Relaxed structures: Im-3m Mo(110) on P-3m1 PtS2(0001)

8 cells of Mo(110) on 5 of PtS2(0001), with [001] along [1-100]; the film is strained by −0.2% and −2.2% in the plane and +0.9% along its normal. The learned potential PET-MAD placed the film on the substrate, for up to three pairs of terminations. DFT then relaxed up to 6 Å on each side of the interface, with the rest of the substrate held and the rest of the film rigid, and the same atoms of each slab alone.

The interface (Mo48Pt25S50), relaxed in r2SCAN+rVV10:
123
Lattice="0 6.1594 0 -8.8903 -3.0797 0 0 0 50.4" pbc="T T F"
S -7.116 -2.06 7.203
S -5.338 1.02 7.203
S -1.782 1.02 7.203
S -3.56 4.1 7.203
S -0.004 4.1 7.203
Pt -7.116 -0.008 8.44
Pt -3.56 -0.008 8.44
Pt -5.338 3.072 8.44
Pt -1.782 3.072 8.44
Pt -0.004 6.152 8.44
S -5.338 -1.031 9.653
S -7.116 2.048 9.653
S -3.56 2.048 9.653
S -0.004 2.048 9.653
S -1.782 5.128 9.653
S -7.112 -2.053 12.286
S -5.334 1.027 12.286
S -1.778 1.027 12.286
S -3.556 4.106 12.286
S 0 4.106 12.286
Pt -7.112 0 13.512
Pt -3.556 0 13.512
Pt 0 0 13.512
Pt -5.334 3.08 13.512
Pt -1.778 3.08 13.512
S -5.334 -1.027 14.737
S -7.112 2.053 14.737
S -3.556 2.053 14.737
S 0 2.053 14.737
S -1.778 5.133 14.737
S -7.112 -2.053 17.38
S -5.334 1.027 17.38
S -1.778 1.027 17.38
S -3.556 4.106 17.38
S 0 4.106 17.38
Pt -7.112 0 18.605
Pt -3.556 0 18.605
Pt 0 0 18.605
Pt -5.334 3.08 18.605
Pt -1.778 3.08 18.605
S -5.334 -1.027 19.83
S -7.112 2.053 19.83
S -3.556 2.053 19.83
S 0 2.053 19.83
S -1.778 5.133 19.83
S -7.112 -2.053 22.473
S -5.334 1.027 22.473
S -1.778 1.027 22.473
S -3.556 4.106 22.473
S 0 4.106 22.473
Pt -7.112 0 23.699
Pt -3.556 0 23.699
Pt 0 0 23.699
Pt -5.334 3.08 23.699
Pt -1.778 3.08 23.699
S -5.334 -1.027 24.924
S -7.112 2.053 24.924
S -3.556 2.053 24.924
S 0 2.053 24.924
S -1.778 5.133 24.924
S -7.117 -2.129 27.408
S -1.816 1.057 27.447
S -3.521 4.133 27.442
S -8.883 1.036 27.495
S -5.351 1.034 27.489
Pt -7.117 -0.019 28.668
Pt -3.576 0.031 28.67
Pt -0.012 0.004 28.669
Pt -5.328 3.081 28.662
Pt -1.768 3.111 28.677
S -8.889 -1.024 29.868
S -5.34 -1.027 29.859
S -3.524 2.089 30.119
S -1.818 5.173 30.112
S -7.109 2.311 30.233
Mo -7.138 0.594 32.028
Mo -2.711 0.598 32.077
Mo -4.931 2.152 32.132
Mo -2.666 3.681 32.08
Mo -0.449 5.232 32.139
Mo -4.925 -0.955 32.175
Mo -0.454 2.121 32.176
Mo -7.136 3.674 32.227
Mo -4.914 0.611 34.311
Mo -0.479 0.591 34.344
Mo -7.134 2.131 34.334
Mo -2.693 2.134 34.315
Mo -4.902 3.672 34.34
Mo -0.46 3.688 34.312
Mo -2.689 5.213 34.313
Mo -7.134 -0.925 34.377
Mo -4.903 -0.945 36.582
Mo -7.133 0.599 36.572
Mo -2.693 0.599 36.563
Mo -4.914 2.134 36.57
Mo -0.474 2.134 36.583
Mo -7.135 3.68 36.572
Mo -2.686 3.678 36.562
Mo -0.465 5.215 36.569
Mo -7.133 -0.943 38.809
Mo -4.911 0.597 38.809
Mo -0.466 0.597 38.809
Mo -7.133 2.137 38.809
Mo -2.688 2.137 38.809
Mo -4.911 3.677 38.809
Mo -0.466 3.677 38.809
Mo -2.688 5.217 38.809
Mo -4.91 -0.946 41.05
Mo -7.133 0.594 41.05
Mo -2.688 0.594 41.05
Mo -4.91 2.134 41.05
Mo -0.465 2.134 41.05
Mo -7.133 3.674 41.05
Mo -2.688 3.674 41.05
Mo -0.465 5.214 41.05
Mo -7.135 -0.944 43.202
Mo -4.912 0.596 43.202
Mo -0.467 0.596 43.202
Mo -7.135 2.136 43.202
Mo -2.69 2.136 43.202
Mo -4.912 3.676 43.202
Mo -0.467 3.676 43.202
Mo -2.69 5.215 43.202

The strained slab of Im-3m Mo(110) alone (Mo48), relaxed in r2SCAN+rVV10:
48
Lattice="0 6.1594 0 -8.8903 -3.0797 0 0 0 25.6" pbc="T T F"
Mo -7.133 -2.468 7.293
Mo -4.911 -0.928 7.293
Mo -7.133 0.612 7.293
Mo -2.688 0.612 7.293
Mo -4.911 2.152 7.293
Mo -0.466 2.152 7.293
Mo -2.688 3.692 7.293
Mo -0.466 5.232 7.293
Mo -7.133 -0.927 9.428
Mo -2.688 -0.927 9.428
Mo -4.911 0.613 9.428
Mo -0.466 0.613 9.428
Mo -7.133 2.153 9.428
Mo -2.688 2.152 9.428
Mo -4.911 3.692 9.428
Mo -0.466 3.692 9.428
Mo -7.133 -2.467 11.676
Mo -4.91 -0.927 11.676
Mo -7.133 0.613 11.676
Mo -2.688 0.613 11.676
Mo -4.91 2.153 11.676
Mo -0.465 2.153 11.676
Mo -2.688 3.692 11.676
Mo -0.465 5.232 11.676
Mo -7.133 -0.927 13.915
Mo -2.688 -0.927 13.915
Mo -4.91 0.613 13.915
Mo -0.465 0.613 13.915
Mo -7.133 2.153 13.915
Mo -2.688 2.153 13.915
Mo -4.91 3.693 13.915
Mo -0.465 3.693 13.915
Mo -7.132 -2.47 16.157
Mo -4.91 -0.93 16.157
Mo -7.132 0.61 16.157
Mo -2.687 0.61 16.157
Mo -4.91 2.15 16.157
Mo -0.465 2.15 16.157
Mo -2.687 3.69 16.157
Mo -0.465 5.229 16.157
Mo -7.135 -0.928 18.309
Mo -2.689 -0.928 18.309
Mo -4.912 0.612 18.309
Mo -0.467 0.612 18.309
Mo -7.135 2.152 18.309
Mo -2.689 2.152 18.309
Mo -4.912 3.691 18.309
Mo -0.467 3.691 18.309
